Relaxed structures from a DFT study of S on Rh's site at the coherent twin boundary on (111) in Rh (Fm-3m)

They can include metastable forms and reference structures, such as a clean host or a free molecule. Learned potentials proposed many of the starting structures, and made any amorphous part.

A guest at one site (Rh191S), relaxed in r2SCAN:
192
Lattice="8.0634 -4.6554 0 0 9.3109 0 0 0 35.1183" pbc="T T T"
Rh 2.688 4.647 -0.001
Rh 8.061 -3.079 2.171
Rh 4.044 -0.782 2.181
Rh 6.707 -0.794 2.189
Rh 8.059 1.541 2.194
Rh 5.378 1.576 2.171
Rh 1.342 3.888 2.181
Rh 4.034 3.888 2.181
Rh 6.732 3.861 2.189
Rh 2.688 6.19 2.192
Rh 5.38 6.197 2.194
Rh 1.331 8.528 2.181
S 2.688 1.08 2.528
Rh 5.387 -1.563 4.4
Rh 1.327 0.779 4.411
Rh 4.049 0.779 4.411
Rh 6.717 0.771 4.391
Rh 0.006 3.112 4.377
Rh 2.688 3.134 4.387
Rh 5.369 3.112 4.377
Rh 8.052 3.093 4.4
Rh 1.343 5.432 4.391
Rh 4.032 5.432 4.391
Rh 6.722 5.427 4.391
Rh 2.688 7.735 4.407
Rh 4.034 -2.329 6.581
Rh 6.725 -2.333 6.578
Rh 2.688 -0.006 6.599
Rh 5.385 -0.012 6.599
Rh 1.344 2.321 6.582
Rh 4.032 2.321 6.582
Rh 6.714 2.322 6.578
Rh 8.054 4.643 6.599
Rh 0.001 4.651 6.579
Rh 2.688 4.657 6.587
Rh 5.374 4.651 6.579
Rh 1.341 6.982 6.581
Rh 4.033 -0.784 8.785
Rh 6.721 -0.782 8.788
Rh 0 1.547 8.783
Rh 2.688 1.549 8.784
Rh 5.375 1.547 8.783
Rh 8.061 1.545 8.781
Rh 1.343 3.875 8.783
Rh 4.032 3.875 8.783
Rh 6.718 3.873 8.788
Rh 2.688 6.196 8.774
Rh 5.378 6.2 8.781
Rh 1.343 8.527 8.785
Rh 6.72 -2.331 10.982
Rh 2.688 -0.005 10.983
Rh 5.376 -0.004 10.984
Rh 1.344 2.323 10.982
Rh 4.031 2.323 10.982
Rh 6.719 2.324 10.982
Rh 0 4.65 10.983
Rh 2.688 4.651 10.982
Rh 5.375 4.65 10.983
Rh 1.344 6.978 10.98
Rh 4.031 6.978 10.98
Rh -0.001 9.306 10.984
Rh 5.376 -1.555 13.169
Rh 1.344 0.773 13.169
Rh 4.032 0.773 13.169
Rh 6.72 0.773 13.169
Rh 0 3.1 13.169
Rh 2.688 3.1 13.169
Rh 5.375 3.1 13.169
Rh 1.344 5.428 13.168
Rh 4.031 5.428 13.168
Rh 6.719 5.428 13.169
Rh 0 7.756 13.169
Rh 2.688 7.755 13.167
Rh 4.031 -0.779 15.364
Rh 6.719 -0.779 15.364
Rh 0 1.549 15.364
Rh 2.688 1.549 15.364
Rh 5.375 1.549 15.364
Rh 1.344 3.877 15.364
Rh 4.032 3.877 15.364
Rh 6.72 3.877 15.364
Rh 0 6.205 15.364
Rh 2.688 6.205 15.364
Rh 5.376 6.205 15.364
Rh 1.344 8.532 15.364
Rh 6.72 -2.329 17.558
Rh 2.688 -0.002 17.558
Rh 5.376 -0.001 17.559
Rh 1.344 2.327 17.558
Rh 4.032 2.327 17.558
Rh 6.719 2.326 17.558
Rh 0 4.654 17.558
Rh 2.688 4.654 17.558
Rh 5.375 4.654 17.558
Rh 1.344 6.982 17.558
Rh 4.031 6.982 17.558
Rh 0 9.309 17.559
Rh 6.72 -3.88 19.753
Rh 2.688 -1.552 19.753
Rh 5.376 -1.552 19.753
Rh 1.344 0.775 19.753
Rh 4.032 0.775 19.753
Rh 6.719 0.776 19.753
Rh 0 3.103 19.753
Rh 2.688 3.104 19.752
Rh 5.375 3.103 19.753
Rh 1.344 5.431 19.753
Rh 4.031 5.431 19.753
Rh 0 7.759 19.753
Rh 5.376 -3.103 21.948
Rh 1.344 -0.775 21.948
Rh 4.031 -0.775 21.948
Rh 6.719 -0.775 21.948
Rh 0 1.553 21.948
Rh 2.688 1.553 21.948
Rh 5.376 1.553 21.948
Rh 1.344 3.88 21.948
Rh 4.032 3.88 21.948
Rh 6.72 3.88 21.948
Rh 0 6.208 21.948
Rh 2.688 6.208 21.948
Rh 4.032 -2.326 24.135
Rh 6.719 -2.326 24.135
Rh 0 0.002 24.135
Rh 2.688 0.002 24.134
Rh 5.376 0.002 24.135
Rh 1.344 2.329 24.134
Rh 4.032 2.329 24.134
Rh 6.72 2.329 24.135
Rh 0 4.657 24.135
Rh 2.688 4.657 24.134
Rh 5.375 4.657 24.135
Rh 1.344 6.985 24.135
Rh 6.719 -3.876 26.335
Rh 2.688 -1.548 26.334
Rh 5.375 -1.549 26.335
Rh 1.344 0.779 26.331
Rh 4.032 0.779 26.331
Rh 6.72 0.779 26.335
Rh 0 3.107 26.334
Rh 2.688 3.107 26.331
Rh 5.375 3.107 26.334
Rh 1.343 5.434 26.335
Rh 4.032 5.434 26.335
Rh 0 7.762 26.335
Rh 8.061 -4.652 28.534
Rh 4.031 -2.324 28.533
Rh 6.718 -2.322 28.533
Rh 2.688 0.004 28.531
Rh 5.378 0.003 28.534
Rh 8.062 0.004 28.533
Rh 1.344 2.332 28.531
Rh 4.031 2.332 28.531
Rh 6.721 2.333 28.533
Rh 2.688 4.662 28.534
Rh 5.377 4.66 28.533
Rh 1.345 6.987 28.533
Rh 5.375 -3.099 30.72
Rh 1.343 -0.77 30.715
Rh 4.033 -0.77 30.715
Rh 6.724 -0.774 30.729
Rh 0 1.556 30.715
Rh 2.688 1.558 30.718
Rh 5.375 1.556 30.715
Rh 1.345 3.886 30.715
Rh 4.031 3.886 30.715
Rh 6.715 3.881 30.729
Rh 0 6.212 30.72
Rh 2.688 6.216 30.729
Rh 6.722 -3.869 32.915
Rh 2.688 -1.551 32.91
Rh 5.37 -1.544 32.917
Rh 8.059 -1.542 32.908
Rh 1.346 0.784 32.91
Rh 4.029 0.784 32.91
Rh 6.717 0.786 32.915
Rh 2.688 3.109 32.911
Rh 5.38 3.114 32.908
Rh 1.342 5.436 32.919
Rh 4.033 5.436 32.919
Rh 0.005 7.767 32.917
Rh 4.03 -2.325 35.115
Rh 6.716 -2.318 35.11
Rh 0.005 0.021 35.105
Rh 2.688 0.024 35.082
Rh 5.371 0.021 35.105
Rh 8.059 0.006 35.113
Rh 1.344 2.346 35.099
Rh 4.032 2.346 35.099
Rh 6.723 2.338 35.11
Rh 5.38 4.661 35.113
Rh 1.345 6.986 35.115

A guest at one site (Rh191S), relaxed in r2SCAN:
192
Lattice="8.0634 -4.6554 0 0 9.3109 0 0 0 35.1183" pbc="T T T"
Rh 4.018 -2.32 -0.003
Rh 5.369 0.008 -0.002
Rh 2.677 4.657 -0.002
S 7.658 -4.421 0.348
Rh 5.354 -3.091 2.211
Rh 1.369 -0.79 2.187
Rh 4.032 -0.776 2.194
Rh 6.715 -0.76 2.204
Rh 2.691 1.542 2.181
Rh 0.011 1.567 2.217
Rh 5.372 1.555 2.194
Rh 1.339 3.881 2.194
Rh 4.016 3.875 2.204
Rh 6.712 3.862 2.217
Rh 0.01 6.209 2.181
Rh 2.688 6.206 2.194
Rh 6.713 -3.876 4.413
Rh 2.686 -1.551 4.4
Rh 5.375 -1.549 4.394
Rh 8.056 -1.535 4.413
Rh 1.337 0.78 4.395
Rh 4.027 0.777 4.392
Rh 6.716 0.783 4.392
Rh 2.679 3.103 4.392
Rh 5.357 3.101 4.413
Rh 8.056 3.107 4.395
Rh 1.34 5.435 4.392
Rh 4.029 5.43 4.394
Rh 8.06 -4.654 6.583
Rh 4.022 -2.322 6.576
Rh 6.714 -2.324 6.586
Rh 2.682 0.003 6.581
Rh 5.37 0.004 6.583
Rh 8.058 0.009 6.588
Rh 1.339 2.33 6.583
Rh 4.021 2.327 6.588
Rh 6.714 2.331 6.583
Rh 2.681 4.658 6.583
Rh 5.369 4.658 6.586
Rh 1.338 6.986 6.581
Rh 5.371 -3.101 8.78
Rh 8.059 -3.102 8.782
Rh 1.34 -0.774 8.781
Rh 4.029 -0.775 8.782
Rh 6.715 -0.773 8.784
Rh 2.685 1.554 8.779
Rh 5.372 1.555 8.785
Rh 8.06 1.553 8.779
Rh 1.339 3.881 8.785
Rh 4.027 3.881 8.784
Rh 6.716 3.882 8.782
Rh 2.685 6.209 8.782
Rh 8.061 -4.654 10.98
Rh 4.029 -2.327 10.981
Rh 6.717 -2.326 10.982
Rh 2.686 0.001 10.98
Rh 5.373 0.001 10.982
Rh 8.061 0.001 10.983
Rh 1.341 2.329 10.981
Rh 4.029 2.329 10.983
Rh 6.717 2.329 10.981
Rh 2.685 4.657 10.982
Rh 5.373 4.657 10.982
Rh 1.342 6.984 10.98
Rh 6.718 -3.879 13.168
Rh 2.686 -1.551 13.168
Rh 5.374 -1.551 13.168
Rh 8.062 -1.551 13.168
Rh 1.342 0.777 13.167
Rh 4.03 0.777 13.168
Rh 6.718 0.776 13.168
Rh 2.686 3.104 13.168
Rh 5.374 3.105 13.168
Rh 8.062 3.104 13.167
Rh 1.342 5.432 13.168
Rh 4.03 5.432 13.168
Rh 5.375 -3.103 15.363
Rh 1.343 -0.776 15.363
Rh 4.031 -0.776 15.363
Rh 6.719 -0.776 15.363
Rh -0.001 1.552 15.363
Rh 2.687 1.552 15.363
Rh 5.375 1.552 15.363
Rh 1.343 3.88 15.363
Rh 4.031 3.879 15.363
Rh 6.719 3.88 15.363
Rh -0.001 6.208 15.363
Rh 2.687 6.208 15.363
Rh 4.032 -2.328 17.558
Rh 6.72 -2.328 17.557
Rh 0 0 17.557
Rh 2.688 0 17.557
Rh 5.376 0 17.557
Rh 1.344 2.327 17.557
Rh 4.032 2.328 17.557
Rh 6.72 2.327 17.557
Rh 0 4.655 17.557
Rh 2.688 4.655 17.557
Rh 5.376 4.655 17.557
Rh 1.344 6.983 17.557
Rh 6.72 -3.88 19.752
Rh 2.688 -1.552 19.752
Rh 5.376 -1.553 19.752
Rh 1.345 0.775 19.752
Rh 4.033 0.775 19.752
Rh 6.721 0.775 19.752
Rh 0.001 3.103 19.752
Rh 2.689 3.103 19.752
Rh 5.377 3.103 19.752
Rh 1.344 5.43 19.752
Rh 4.033 5.431 19.752
Rh 0.001 7.758 19.752
Rh 5.377 -3.105 21.947
Rh 1.346 -0.777 21.947
Rh 4.034 -0.777 21.947
Rh 6.721 -0.777 21.947
Rh 0.002 1.551 21.947
Rh 2.689 1.551 21.947
Rh 5.377 1.55 21.947
Rh 1.346 3.878 21.947
Rh 4.033 3.878 21.947
Rh 6.721 3.878 21.947
Rh 0.002 6.206 21.947
Rh 2.69 6.206 21.947
Rh 4.034 -2.329 24.133
Rh 6.722 -2.33 24.132
Rh 0.003 -0.002 24.133
Rh 2.69 -0.001 24.133
Rh 5.378 -0.002 24.135
Rh 1.347 2.326 24.133
Rh 4.035 2.326 24.134
Rh 6.722 2.325 24.133
Rh 0.003 4.653 24.134
Rh 2.69 4.654 24.135
Rh 5.378 4.654 24.132
Rh 1.346 6.981 24.133
Rh 6.723 -3.882 26.332
Rh 2.691 -1.554 26.334
Rh 5.379 -1.554 26.332
Rh 1.348 0.774 26.332
Rh 4.035 0.774 26.332
Rh 6.723 0.772 26.332
Rh 0.004 3.101 26.333
Rh 2.692 3.102 26.332
Rh 5.38 3.101 26.333
Rh 1.347 5.429 26.332
Rh 4.035 5.43 26.332
Rh 0.004 7.757 26.332
Rh 4.038 -2.332 28.54
Rh 6.725 -2.33 28.527
Rh 0.005 -0.003 28.531
Rh 2.693 -0.005 28.528
Rh 5.379 -0.002 28.532
Rh 1.347 2.325 28.527
Rh 4.031 2.323 28.54
Rh 6.723 2.326 28.527
Rh 0.004 4.658 28.54
Rh 2.692 4.653 28.532
Rh 5.38 4.651 28.527
Rh 1.35 6.981 28.528
Rh 5.376 -3.104 30.712
Rh 1.348 -0.779 30.715
Rh 4.036 -0.777 30.722
Rh 6.723 -0.784 30.72
Rh 0.006 1.546 30.714
Rh 5.386 1.548 30.719
Rh 2.698 1.55 30.711
Rh 1.352 3.872 30.719
Rh 4.041 3.88 30.72
Rh 6.727 3.877 30.714
Rh 0.006 6.199 30.711
Rh 2.691 6.203 30.722
Rh 6.739 -3.891 32.885
Rh 5.377 -1.555 32.919
Rh 2.68 -1.548 32.921
Rh 1.359 0.767 32.904
Rh 4.039 0.777 32.917
Rh 6.727 0.768 32.914
Rh 0.016 3.088 32.91
Rh 2.698 3.101 32.914
Rh 5.396 3.097 32.91
Rh 1.346 5.424 32.917
Rh 4.035 5.431 32.919
Rh 0.015 7.75 32.904
Rh 6.72 -2.316 35.103
Rh 2.697 -0.002 35.104
Rh 8.041 -0.003 35.112
Rh 1.367 2.317 35.093
Rh 4.023 2.348 35.112
Rh 6.74 2.313 35.093
Rh 5.365 4.648 35.103
Rh 1.35 6.976 35.104
